Relaxed point defects in NbGa3 (I4/mmm)

Each is one defect in a periodic cell, named by the atoms that it adds and removes. Nearby atoms may have rearranged, and its site needn't be the most stable one. Unless it was free, the lattice is the bulk crystal's, which may come from another functional.

Sc in place of one Nb atom (Ga48Nb15Sc), relaxed in r2SCAN:
64
Lattice="7.582 7.582 0 0 -7.582 8.7212 15.164 -15.164 17.4425" pbc="T T T"
Sc 0.004 0.002 0.002
Ga 1.905 1.903 0.001
Nb 3.795 3.793 0.002
Ga 5.686 5.684 0.001
Ga 0.004 -1.895 2.184
Ga 1.9 0.002 2.184
Ga 3.797 1.901 2.179
Ga 5.687 3.791 2.179
Ga 0.004 -3.789 4.362
Ga 3.795 -3.789 4.362
Nb 1.902 -1.895 4.369
Ga 3.795 0.002 4.362
Ga 7.586 0.002 4.377
Nb 5.688 1.9 4.356
Ga 0.003 -5.683 6.54
Ga 3.797 -5.681 6.545
Ga 1.902 -3.787 6.545
Ga 5.687 -3.792 6.545
Ga 3.792 -1.897 6.545
Ga 7.585 -1.895 6.54
Ga 5.689 0.002 6.54
Ga 9.482 0.002 6.54
Nb 3.804 -7.58 8.723
Nb 7.586 -7.58 8.723
Ga 5.693 -5.686 8.723
Ga 9.48 -5.686 8.723
Nb 7.586 -3.798 8.723
Nb 11.377 -3.789 8.723
Ga 9.487 -1.898 8.722
Ga 13.274 -1.891 8.723
Ga 7.586 -9.476 10.907
Ga 5.69 -7.58 10.907
Ga 9.482 -7.58 10.907
Ga 7.586 -5.684 10.908
Ga 11.375 -5.681 10.901
Ga 9.484 -3.791 10.9
Ga 13.269 -3.786 10.901
Ga 11.379 -1.897 10.9
Ga 7.586 -11.371 13.083
Ga 11.377 -11.371 13.083
Nb 5.688 -9.477 13.077
Nb 9.484 -9.477 13.077
Nb 13.27 -9.477 13.09
Ga 11.377 -7.58 13.083
Nb 9.484 -5.682 13.077
Nb 13.27 -5.682 13.09
Nb 17.066 -5.682 13.09
Ga 7.586 -13.266 15.259
Ga 11.375 -13.263 15.266
Ga 9.484 -11.373 15.266
Ga 13.269 -11.368 15.266
Ga 11.379 -9.479 15.266
Ga 15.168 -9.476 15.259
Ga 13.272 -7.58 15.259
Ga 17.064 -7.58 15.259
Nb 11.368 -15.162 17.444
Ga 13.268 -13.261 17.444
Nb 15.168 -11.361 17.444
Ga 17.062 -9.473 17.444
Ga 13.27 -15.162 19.627
Ga 15.167 -13.265 19.627
Ga 17.066 -11.369 19.622
Ga 18.956 -9.479 19.622
Ga 15.168 -15.162 21.789
